Relaxed crystal structures

Mg2In5Sb7 (Imm2), relaxed in r2SCAN+rVV10:
{"group": "Imm2", "cell": {"a": 4.47, "b": 32.234, "c": 6.666}, "sites": [["In", "2a", 0, 0, 0], ["Mg", "4d", 0, 0.1437, -0.0125], ["In", "4d", 0, 0.2856, -0.0064], ["In", "4d", 0, 0.4287, -0.0112], ["Sb", "4d", 0, 0.0727, 0.2316], ["Sb", "4d", 0, 0.214, 0.2355], ["Sb", "4d", 0, 0.3576, 0.2305], ["Sb", "2b", 0, 0.5, 0.238]]}

In4Sb3 (R3m), relaxed in r2SCAN+rVV10:
{"group": "R3m", "cell": {"a": 4.495, "c": 38.799}, "sites": [["In", "3a", 0, 0, 0], ["In", "3a", 0, 0, 0.7474], ["In", "3a", 0, 0, 0.8198], ["In", "3a", 0, 0, 0.2522], ["Sb", "3a", 0, 0, 0.3802], ["Sb", "3a", 0, 0, 0.1798], ["Sb", "3a", 0, 0, 0.6173]]}

Mg4In14Sb17 (Cm), relaxed in r2SCAN+rVV10:
{"group": "Cm", "cell": {"a": 32.967, "b": 4.609, "c": 19.08, "beta": 125.16}, "sites": [["In", "2a", 0, 0, 0], ["In", "2a", 0.1218, 0, 0.9476], ["In", "2a", 0.2378, 0, 0.8906], ["In", "2a", 0.353, 0, 0.8248], ["In", "2a", 0.4732, 0, 0.7695], ["In", "2a", 0.5915, 0, 0.7135], ["In", "2a", 0.7059, 0, 0.6512], ["In", "2a", 0.8257, 0, 0.5914], ["In", "2a", 0.9443, 0, 0.5357], ["In", "2a", 0.0611, 0, 0.4778], ["Mg", "2a", 0.1806, 0, 0.4221], ["In", "2a", 0.2978, 0, 0.3599], ["In", "2a", 0.4175, 0, 0.3035], ["Mg", "2a", 0.5286, 0, 0.2386], ["Mg", "2a", 0.6504, 0, 0.1778], ["In", "2a", 0.7696, 0, 0.1299], ["In", "2a", 0.8837, 0, 0.0636], ["Mg", "2a", 0.0906, 0, 0.2111], ["Sb", "2a", 0.104, 0, 0.0761], ["Sb", "2a", 0.2252, 0, 0.0254], ["Sb", "2a", 0.3403, 0, 0.96], ["Sb", "2a", 0.4557, 0, 0.8978], ["Sb", "2a", 0.5765, 0, 0.8454], ["Sb", "2a", 0.6945, 0, 0.7877], ["Sb", "2a", 0.8091, 0, 0.7225], ["Sb", "2a", 0.9292, 0, 0.6673], ["Sb", "2a", 0.0474, 0, 0.6113], ["Sb", "2a", 0.1636, 0, 0.5495], ["Sb", "2a", 0.2817, 0, 0.4902], ["Sb", "2a", 0.4007, 0, 0.4332], ["Sb", "2a", 0.5193, 0, 0.3749], ["Sb", "2a", 0.6344, 0, 0.3128], ["Sb", "2a", 0.7529, 0, 0.2582], ["Sb", "2a", 0.8722, 0, 0.1995], ["Sb", "2a", 0.9865, 0, 0.1347]]}

Mg4In14Sb17 (Cm), relaxed in r2SCAN:
{"group": "Cm", "cell": {"a": 33.126, "b": 4.629, "c": 19.16, "beta": 125.21}, "sites": [["In", "2a", 0, 0, 0], ["In", "2a", 0.1211, 0, 0.9469], ["In", "2a", 0.2376, 0, 0.8904], ["In", "2a", 0.3531, 0, 0.8251], ["In", "2a", 0.4728, 0, 0.7689], ["In", "2a", 0.5914, 0, 0.7129], ["In", "2a", 0.7059, 0, 0.651], ["In", "2a", 0.8251, 0, 0.5908], ["In", "2a", 0.944, 0, 0.5357], ["In", "2a", 0.0608, 0, 0.4774], ["Mg", "2a", 0.1802, 0, 0.4218], ["In", "2a", 0.2975, 0, 0.3595], ["In", "2a", 0.4172, 0, 0.3034], ["Mg", "2a", 0.5285, 0, 0.2383], ["Mg", "2a", 0.6503, 0, 0.1776], ["In", "2a", 0.7693, 0, 0.1292], ["In", "2a", 0.8837, 0, 0.0637], ["Mg", "2a", 0.0905, 0, 0.2108], ["Sb", "2a", 0.1039, 0, 0.0763], ["Sb", "2a", 0.2246, 0, 0.0248], ["Sb", "2a", 0.3402, 0, 0.9601], ["Sb", "2a", 0.4558, 0, 0.8978], ["Sb", "2a", 0.5761, 0, 0.8445], ["Sb", "2a", 0.6943, 0, 0.7874], ["Sb", "2a", 0.8091, 0, 0.7227], ["Sb", "2a", 0.9286, 0, 0.6669], ["Sb", "2a", 0.0471, 0, 0.6108], ["Sb", "2a", 0.1634, 0, 0.5493], ["Sb", "2a", 0.2812, 0, 0.4895], ["Sb", "2a", 0.4005, 0, 0.4331], ["Sb", "2a", 0.5189, 0, 0.3745], ["Sb", "2a", 0.6341, 0, 0.3119], ["Sb", "2a", 0.7528, 0, 0.2577], ["Sb", "2a", 0.872, 0, 0.1992], ["Sb", "2a", 0.9865, 0, 0.1347]]}

Mg4In14Sb17 (Imm2), relaxed in r2SCAN+rVV10:
{"group": "Imm2", "cell": {"a": 4.587, "b": 78.641, "c": 6.576}, "sites": [["Mg", "2a", 0, 0, 0], ["Mg", "2a", 0, 0, 0.4922], ["Mg", "4d", 0, 0.469, 0.0029], ["In", "4d", 0, 0.0601, 0.0184], ["In", "4d", 0, 0.118, 0.0305], ["In", "4d", 0, 0.1768, 0.0305], ["In", "4d", 0, 0.2354, 0.0315], ["In", "4d", 0, 0.294, 0.031], ["In", "4d", 0, 0.3526, 0.0301], ["In", "4d", 0, 0.4115, 0.0336], ["Sb", "4d", 0, 0.0297, 0.2476], ["Sb", "4d", 0, 0.0888, 0.2804], ["Sb", "4d", 0, 0.1475, 0.2788], ["Sb", "4d", 0, 0.2061, 0.2802], ["Sb", "4d", 0, 0.2647, 0.2807], ["Sb", "4d", 0, 0.3233, 0.2795], ["Sb", "4d", 0, 0.3818, 0.2787], ["Sb", "4d", 0, 0.4411, 0.2694], ["Sb", "2b", 0, 0.5, 0.2417]]}

Mg4In14Sb17 (P3m1), relaxed in r2SCAN+rVV10:
{"group": "P3m1", "cell": {"a": 4.608, "c": 63.645}, "sites": [["Mg", "1b", "1/3", "2/3", 0.0152], ["Mg", "1a", 0, 0, 0.0481], ["Mg", "1c", "2/3", "1/3", 0.0896], ["Mg", "1b", "1/3", "2/3", 0.1285], ["In", "1c", "2/3", "1/3", 0.1876], ["In", "1a", 0, 0, 0.2471], ["In", "1b", "1/3", "2/3", 0.3065], ["In", "1c", "2/3", "1/3", 0.3659], ["In", "1a", 0, 0, 0.4251], ["In", "1b", "1/3", "2/3", 0.4844], ["In", "1c", "2/3", "1/3", 0.5437], ["In", "1a", 0, 0, 0.603], ["In", "1b", "1/3", "2/3", 0.6622], ["In", "1c", "2/3", "1/3", 0.7215], ["In", "1a", 0, 0, 0.7808], ["In", "1b", "1/3", "2/3", 0.84], ["In", "1c", "2/3", "1/3", 0.8993], ["In", "1a", 0, 0, 0.9587], ["Sb", "1a", 0, 0, 0.0026], ["Sb", "1b", "1/3", "2/3", 0.0619], ["Sb", "1a", 0, 0, 0.1124], ["Sb", "1b", "1/3", "2/3", 0.1726], ["Sb", "1c", "2/3", "1/3", 0.2322], ["Sb", "1a", 0, 0, 0.2917], ["Sb", "1b", "1/3", "2/3", 0.351], ["Sb", "1c", "2/3", "1/3", 0.4103], ["Sb", "1a", 0, 0, 0.4696], ["Sb", "1b", "1/3", "2/3", 0.5289], ["Sb", "1c", "2/3", "1/3", 0.5881], ["Sb", "1a", 0, 0, 0.6474], ["Sb", "1b", "1/3", "2/3", 0.7066], ["Sb", "1c", "2/3", "1/3", 0.7659], ["Sb", "1a", 0, 0, 0.8251], ["Sb", "1b", "1/3", "2/3", 0.8843], ["Sb", "1c", "2/3", "1/3", 0.9436]]}

Mg4In14Sb17 (I-4m2), relaxed in r2SCAN+rVV10:
{"group": "I-4m2", "cell": {"a": 4.609, "c": 111.552}, "sites": [["Mg", "2a", 0, 0, 0], ["Mg", "2b", 0, 0, 0.5], ["Mg", "4e", 0, 0, 0.4693], ["In", "4e", 0, 0, 0.0593], ["In", "4e", 0, 0, 0.1182], ["In", "4e", 0, 0, 0.1768], ["In", "4e", 0, 0, 0.2354], ["In", "4e", 0, 0, 0.2939], ["In", "4e", 0, 0, 0.3524], ["In", "4e", 0, 0, 0.4111], ["Sb", "4f", 0, 0.5, 0.0152], ["Sb", "4f", 0, 0.5, 0.955], ["Sb", "4f", 0, 0.5, 0.0743], ["Sb", "4f", 0, 0.5, 0.8964], ["Sb", "4f", 0, 0.5, 0.1329], ["Sb", "4f", 0, 0.5, 0.8378], ["Sb", "4f", 0, 0.5, 0.1915], ["Sb", "4f", 0, 0.5, 0.7792], ["Sb", "2c", 0, 0.5, 0.25]]}
